Relaxed structures: amorphous SiO2/HfO2 with an oxide layer of 50% Lu and 50% Zr

Each slab has the added oxide between SiO2 below and HfO2 above. Learned potentials melted, quenched and relaxed it. DFT then relaxed only its middle, for up to 12 steps.

A slab (Hf24Lu4O110Si24Zr4), relaxed in r2SCAN:
166
Lattice="10.5 0 0 0 10.5 0 0 0 29" pbc="T T F"
O 8.124 0.929 5.065
O 7.974 6.078 5.209
O 0.269 1.223 5.337
O 9.106 3.44 5.266
O 7.489 8.835 5.282
O 5.513 0.102 5.379
Si 9.298 1.867 5.704
Si 7.098 10.354 5.727
O 2.879 0.58 5.878
O 4.642 2.486 5.97
Si 8.251 4.642 5.988
O 5.643 7.14 6.003
Si 7.268 7.373 5.963
O 1.047 9.253 6.142
O 6.774 4.021 6.188
O 4.247 4.987 6.225
Si 1.318 0.357 6.258
Si 4.408 0.924 6.262
O 2.831 7.26 6.322
Si 4.265 6.544 6.645
Si 5.257 3.793 6.657
Si 1.547 7.996 7.048
O 7.22 0.104 7.339
O 9.171 1.807 7.324
O 0.276 7.023 7.331
O 9.016 5.047 7.377
O 8.074 7.434 7.396
O 1.049 0.831 7.795
O 4.71 0.629 7.852
Si 9.333 6.546 7.951
O 5.75 8.758 8.155
O 5.366 3.629 8.269
O 4.401 6.579 8.267
Si 6.03 10.327 8.393
Si 10.263 1.562 8.476
O 2.059 8.61 8.456
O 0.344 3.187 8.78
O 2.837 3.448 8.829
O 1.829 5.809 9.241
Si 5.086 7.628 9.283
Si 4.292 3.201 9.351
Si 1.478 4.166 9.421
O 9.447 6.535 9.523
Si 2.15 7.422 9.715
O 6.256 0.242 9.936
O 9.727 1.109 9.87
O 6.304 7.026 10.161
O 3.69 7.813 10.214
O 9.415 9.15 10.229
Si 9.772 7.63 10.668
O 4.567 2.704 10.77
O 0.923 7.646 10.801
Si 9.498 0.048 11.049
O 1.533 3.887 10.994
Si 6.59 10.478 11.559
Si 6.965 7.359 11.675
O 8.134 0.44 11.79
O 8.632 7.263 11.756
O 6.526 8.905 11.789
O 0.213 0.05 12.088
Si 1.623 4.404 12.522
O 5.654 0.685 12.638
Lu 3.821 1.868 12.645
O 2.57 5.73 12.611
O 6.32 6.482 12.807
O 0.193 4.51 13.201
O 2.352 3.27 13.435
O 2.452 0.352 13.457
Si 0.82 0.377 13.569
O 3.319 7.798 13.976
Si 3.123 6.195 14.084
O 0.118 1.655 14.22
O 4.844 2.59 14.229
O 4.499 5.52 14.588
O 0.628 9.614 14.595
O 7.499 8.285 14.745
Zr 6.359 6.725 14.873
Zr 0.539 3.498 14.955
Hf 2.787 9.311 15.026
Zr 5.881 1.119 15.13
O 2.063 5.648 15.226
O 4.437 10.266 15.415
O 7.837 0.87 15.495
O 7.323 5.102 15.523
Lu 9.027 9.467 15.453
O 9.998 5.357 15.567
Lu 4.037 3.783 15.841
O 2.046 2.987 16.219
O 9.203 3.227 16.201
Si 8.657 4.795 16.356
O 5.633 2.468 16.575
O 5.449 7.354 16.587
O 2.154 8.138 16.555
Zr 0.781 6.41 16.719
O 9.815 7.811 16.667
Hf 8.595 1.655 17.409
O 9.048 10.195 17.428
O 8.62 5.541 17.791
O 0.846 4.793 18.018
O 4.068 4.197 18.126
O 6.939 0.917 18.277
O 4.036 9.512 18.332
O 3.83 1.666 18.415
O 7.528 3.37 18.445
Hf 5.464 7.94 18.417
Lu 2.025 2.95 18.452
O 0.671 9.672 18.473
Hf 9.41 8.382 18.564
Hf 2.318 8.502 18.59
O 7.348 8.647 18.642
O 10.264 1.842 18.668
Hf 5.647 2.578 18.673
O 0.759 7.156 18.791
O 3.569 6.998 19.085
O 5.978 6.27 19.403
Hf 7.671 5.103 19.597
Hf 4.126 5.254 19.839
Hf 0.454 0.45 19.942
Hf 3.859 0.358 19.94
Hf 0.254 5.447 19.894
O 9.077 6.712 19.941
Hf 7.136 10.304 19.92
O 2.097 1.505 20.154
O 5.641 1.283 20.29
O 5.701 3.98 20.325
O 2.191 4.425 20.278
O 9.163 9.739 20.289
O 9.318 4.132 20.391
O 5.537 9.213 20.386
O 2.256 9.421 20.419
O 0.434 0.06 22.028
O 3.934 0.067 22.025
O 7.434 0.067 22.027
O 0.438 5.31 22.032
O 3.934 5.318 22.03
O 7.433 5.32 22.032
O 0.436 2.784 22.223
O 3.935 2.792 22.226
O 7.438 2.793 22.22
O 0.434 8.034 22.213
O 3.935 8.041 22.227
O 7.434 8.041 22.226
Hf 2.185 3.906 22.515
Hf 5.686 3.91 22.511
Hf 9.188 3.908 22.514
Hf 2.183 9.154 22.506
Hf 5.684 9.158 22.512
Hf 9.185 9.156 22.508
Hf 0.434 1.317 23.613
Hf 3.933 1.319 23.611
Hf 7.435 1.323 23.609
Hf 0.435 6.572 23.612
Hf 3.934 6.569 23.616
Hf 7.434 6.573 23.617
O 2.183 0.024 23.979
O 5.682 0.029 23.982
O 9.183 0.027 23.98
O 2.183 2.466 24.043
O 5.687 2.47 24.035
O 9.185 2.469 24.04
O 2.187 5.277 23.986
O 5.683 5.279 23.985
O 9.185 5.279 23.985
O 2.179 7.719 24.038
O 5.685 7.721 24.044
O 9.188 7.721 24.036

A slab (Hf24Lu4O110Si24Zr4), relaxed in r2SCAN:
166
Lattice="10.5 0 0 0 10.5 0 0 0 29" pbc="T T F"
O 4.651 5.591 5.233
O 7.371 4.934 5.261
O 6.246 7.569 5.447
O 1.428 1.684 5.508
O 9.384 2.866 5.503
O 2.756 3.813 5.469
Si 6.162 5.963 5.75
O 9.777 0.232 5.772
O 4.251 1.66 5.935
Si 10.389 1.69 6.076
O 6.855 2.518 6.112
Si 8.045 3.649 6.089
Si 3.29 5.213 6.051
O 2.093 6.323 6.064
O 6.211 10.37 6.073
Si 2.782 2.344 6.157
O 8.3 8.687 6.221
O 0.492 8.458 6.411
Si 6.706 8.83 6.393
Si 5.757 1.38 6.548
Si 9.676 9.382 6.656
Si 1.117 7.121 7.102
O 6.214 5.723 7.355
O 8.59 4.231 7.529
O 3.717 4.89 7.582
O 10.267 6.33 7.588
O 10.495 1.789 7.708
O 2.528 2.356 7.775
O 6.161 8.542 7.89
O 5.701 1.542 8.161
O 9.468 9.701 8.227
O 0.676 4.146 8.393
Si 9.78 4.975 8.354
Si 5.046 5.304 8.387
O 2.06 7.514 8.373
Si 1.121 2.605 8.549
O 5.412 3.995 9.232
O 4.427 6.484 9.354
Si 6.487 8.928 9.377
Si 5.656 2.406 9.576
Si 2.833 6.836 9.638
Si 9.428 9.384 9.796
O 9.615 5.415 9.929
O 7.913 8.531 9.888
O 0.392 8.685 9.994
O 5.309 9.728 9.964
O 1.16 2.325 10.153
O 1.819 5.723 10.194
O 2.583 10.381 10.28
O 4.417 1.673 10.381
O 6.912 2.358 10.508
Si 4.129 0.144 10.76
O 2.855 7.957 10.783
Si 1.731 9.114 10.825
O 9.235 10.455 10.894
Si 0.393 5.606 10.987
O 9.428 2.455 11.611
Si 0.498 2.744 11.632
O 0.622 4.324 11.894
O 0.069 6.861 11.975
O 4.353 10.055 12.213
Lu 7.492 3.172 12.382
O 1.212 9.245 12.363
Lu 9.718 0.571 12.828
O 1.025 1.878 12.942
O 4.745 7.242 12.863
Si 0.265 8.06 13.03
O 8.032 5.034 13.19
Si 4.672 8.804 13.249
O 5.464 3.473 13.546
O 2.481 5.309 13.467
O 9.523 8.941 13.557
O 6.231 9.142 13.696
O 8.189 1.706 13.754
Lu 4.447 5.5 14.027
O 3.609 9.066 14.401
O 0.785 7.55 14.49
Si 8.166 5.52 14.709
O 7.802 7.151 14.79
O 3.334 1.322 14.898
Zr 1.479 5.597 15.045
Si 6.974 8.52 14.967
Zr 4.926 2.44 15.139
O 10.335 0.505 15.162
Hf 1.495 1.744 15.316
O 9.676 5.334 15.312
O 8.007 9.674 15.535
O 7.034 4.759 15.64
Zr 8.33 1.468 15.704
O 0.873 3.571 15.743
O 3.604 3.957 15.669
Zr 10.109 8.916 15.745
O 6.439 1.263 15.806
O 3.268 6.467 15.786
O 5.938 8.394 16.257
Lu 3.626 8.483 16.309
O 1.41 9.256 16.682
O 8.639 3.055 17.049
O 0.867 6.28 17.088
O 5.316 3.009 17.285
O 9.05 8.342 17.344
O 1.679 1.343 17.365
Hf 10.296 4.473 17.379
O 8.64 0.477 17.539
O 5.31 5.704 17.519
Hf 3.772 4.352 17.623
Hf 7.021 9.683 17.637
Hf 6.994 4.419 17.683
O 8.627 5.628 17.783
O 5.175 10.47 17.762
O 1.793 4.253 18.183
O 3.134 8.135 18.536
Hf 1.626 9.774 18.627
Hf 5.242 1.576 18.935
Hf 1.705 6.573 18.921
O 6.979 8.131 18.948
Hf 8.723 1.792 19.021
O 10.294 3.058 18.995
Hf 9.003 7.195 18.978
Hf 1.711 2.301 19.127
O 3.671 2.922 19.131
O 7.003 2.865 19.094
Hf 5.319 6.936 19.089
O 0.424 8.191 19.175
O 3.566 5.716 19.441
O 3.159 0.406 19.489
O 7.017 0.359 19.494
O 0.175 0.487 19.486
O 6.779 5.601 19.523
O 10.428 5.693 19.512
O 1.718 1.596 21.137
O 5.213 1.594 21.131
O 8.722 1.597 21.129
O 1.719 6.844 21.134
O 5.216 6.845 21.134
O 8.719 6.848 21.131
O 1.717 4.322 21.327
O 5.214 4.324 21.323
O 8.716 4.326 21.324
O 1.719 9.571 21.325
O 5.215 9.573 21.329
O 8.718 9.577 21.325
Hf 3.466 0.192 21.623
Hf 6.966 0.191 21.616
Hf 10.47 0.193 21.618
Hf 3.465 5.443 21.619
Hf 6.965 5.442 21.617
Hf 10.466 5.442 21.617
Hf 1.716 2.858 22.719
Hf 5.214 2.857 22.712
Hf 8.716 2.856 22.712
Hf 1.717 8.107 22.717
Hf 5.216 8.106 22.718
Hf 8.717 8.109 22.713
O 3.467 1.569 23.091
O 6.967 1.567 23.082
O 10.466 1.568 23.089
O 3.466 4.01 23.145
O 6.963 4.007 23.138
O 10.464 4.009 23.142
O 3.466 6.817 23.089
O 6.968 6.818 23.085
O 10.467 6.819 23.085
O 3.465 9.259 23.149
O 6.967 9.258 23.142
O 10.467 9.261 23.143

A slab (Hf24Lu4O110Si24Zr4), relaxed in r2SCAN:
166
Lattice="10.5 0 0 0 10.5 0 0 0 29" pbc="T T F"
O 0.847 8.879 5.012
O 0.932 1.259 5.227
O 0.265 6.257 5.338
O 2.784 7.264 5.354
Si 1.23 7.497 5.782
O 1.045 3.868 5.932
Si 0.783 10.255 5.863
O 8.918 4.305 6.001
O 5.348 8.243 5.964
O 4.71 5.647 6.092
Si 10.377 4.962 6.245
Si 4.135 7.156 6.211
Si 1.398 2.364 6.356
O 9.794 10.191 6.459
O 8.168 1.87 6.582
O 4.761 0.127 6.748
O 2.973 2.084 6.658
O 6.418 3.913 6.779
O 2.071 10.156 6.881
Si 7.937 3.423 6.956
Si 5.804 9.42 7.032
O 7.31 9.97 6.964
Si 8.584 0.428 7.206
Si 3.33 0.616 7.287
Si 5.347 4.935 7.407
O 1.03 7.616 7.411
O 0.608 2.029 7.737
O 10.328 5.417 7.808
O 3.703 7.353 7.77
O 4.253 4.157 8.316
O 5.888 6.121 8.429
O 8.192 3.64 8.529
O 5.713 8.797 8.536
Si 0.256 6.779 8.576
O 9.165 0.664 8.728
Si 4.938 7.411 8.826
O 3.46 0.611 8.895
Si 0.034 1.424 9.142
O 9.4 7.403 9.191
O 1.056 6.098 9.754
O 0.948 0.356 9.918
Si 8.767 3.55 10.033
Si 4.186 4.249 10.021
O 10.16 2.712 10.066
O 5.79 0.973 10.309
Si 4.166 1.159 10.258
O 4.734 7.272 10.42
O 3.839 2.74 10.452
Si 8.815 6.668 10.531
O 9.008 5.045 10.627
O 7.251 6.936 10.635
O 5.556 4.818 10.727
O 3.066 5.183 10.822
O 2.252 8.017 10.77
O 7.713 2.737 10.968
Si 1.994 6.429 10.987
Si 5.857 6.365 11.221
Zr 1.78 9.837 11.415
O 3.44 0.335 11.454
Si 6.856 1.451 11.456
O 9.583 7.426 11.738
O 7.928 0.235 11.791
O 1.277 6.124 12.434
O 0.143 0.318 12.55
O 5.964 1.808 12.758
O 5.915 6.66 12.795
Si 9.057 0.056 12.935
O 1.738 8.639 13.238
O 0.414 3.389 13.444
O 4.363 3.938 13.369
Lu 2.361 4.484 13.541
Hf 10.446 7.466 13.465
O 9.079 9.08 13.715
Si 5.649 3.067 13.768
O 7.033 3.906 13.848
O 8.792 1.131 14.134
Zr 0.602 1.552 14.347
O 9.125 6.17 14.335
Lu 8.998 3.948 14.429
O 3.022 6.423 14.432
Zr 7.097 6.918 14.405
Si 2.647 8.014 14.52
O 2.526 1.402 14.697
O 3.955 8.861 14.822
O 5.238 2.469 15.284
O 7.031 8.674 15.406
O 1.289 8.014 15.513
O 0.087 10.49 15.544
O 2.626 3.986 15.657
O 6.231 5.941 15.698
O 10.308 2.828 15.829
Zr 8.555 10.006 15.829
Lu 4.246 5.384 16.011
Hf 3.2 2.244 16.346
Lu 5.132 9.623 16.422
O 7.066 0.609 16.503
O 8.07 3.486 16.667
Hf 1.176 9.478 16.974
Hf 6.355 2.452 17.111
Si 9.583 3.155 17.238
O 1.691 1.197 17.345
O 3.114 9.156 17.314
O 9.556 9.147 17.41
O 4.614 1.131 17.517
O 4.754 3.799 17.562
O 3.705 6.276 17.766
O 10.278 4.433 17.922
O 5.338 8.431 18.113
O 9.588 1.805 18.168
O 1.191 8.355 18.691
Hf 3.249 7.83 18.882
O 6.831 1.886 18.987
O 8.019 7.343 19.027
O 2.324 3.455 19.171
Hf 1.211 1.596 19.288
Hf 3.97 4.803 19.41
Hf 9.64 8.407 19.406
O 2.749 0.505 19.639
Hf 4.556 1.25 19.627
Hf 0.698 4.899 19.642
Hf 6.449 8.247 19.678
O 7.936 9.794 19.699
Hf 8.507 1.131 19.798
O 2.373 6.056 19.761
O 10.389 0.004 20.011
O 5.061 6.664 20.096
O 10.466 3.037 20.237
O 4.917 3.171 20.203
O 10.315 6.606 20.176
O 5.338 10.062 20.213
O 3.791 1.385 21.798
O 9.038 1.384 21.794
O 3.786 4.877 21.8
O 9.035 4.877 21.802
O 3.789 8.376 21.801
O 9.038 8.374 21.8
O 1.064 1.38 21.995
O 6.315 1.379 21.99
O 1.061 4.879 22.003
O 6.312 4.878 21.997
O 1.063 8.376 21.998
O 6.314 8.377 21.995
Hf 5.198 3.128 22.283
Hf 10.448 3.128 22.287
Hf 5.199 6.626 22.284
Hf 10.449 6.628 22.29
Hf 5.202 10.129 22.284
Hf 10.452 10.128 22.282
Hf 2.536 1.379 23.382
Hf 7.786 1.379 23.379
Hf 2.535 4.877 23.387
Hf 7.784 4.877 23.385
Hf 2.534 8.377 23.385
Hf 7.784 8.376 23.383
O 9.077 10.131 23.749
O 1.386 3.126 23.814
O 3.827 3.128 23.756
O 6.636 3.127 23.808
O 9.077 3.127 23.759
O 1.386 6.63 23.818
O 3.826 6.627 23.755
O 6.636 6.629 23.811
O 9.076 6.628 23.76
O 1.389 10.129 23.808
O 3.829 10.13 23.754
O 6.638 10.13 23.808
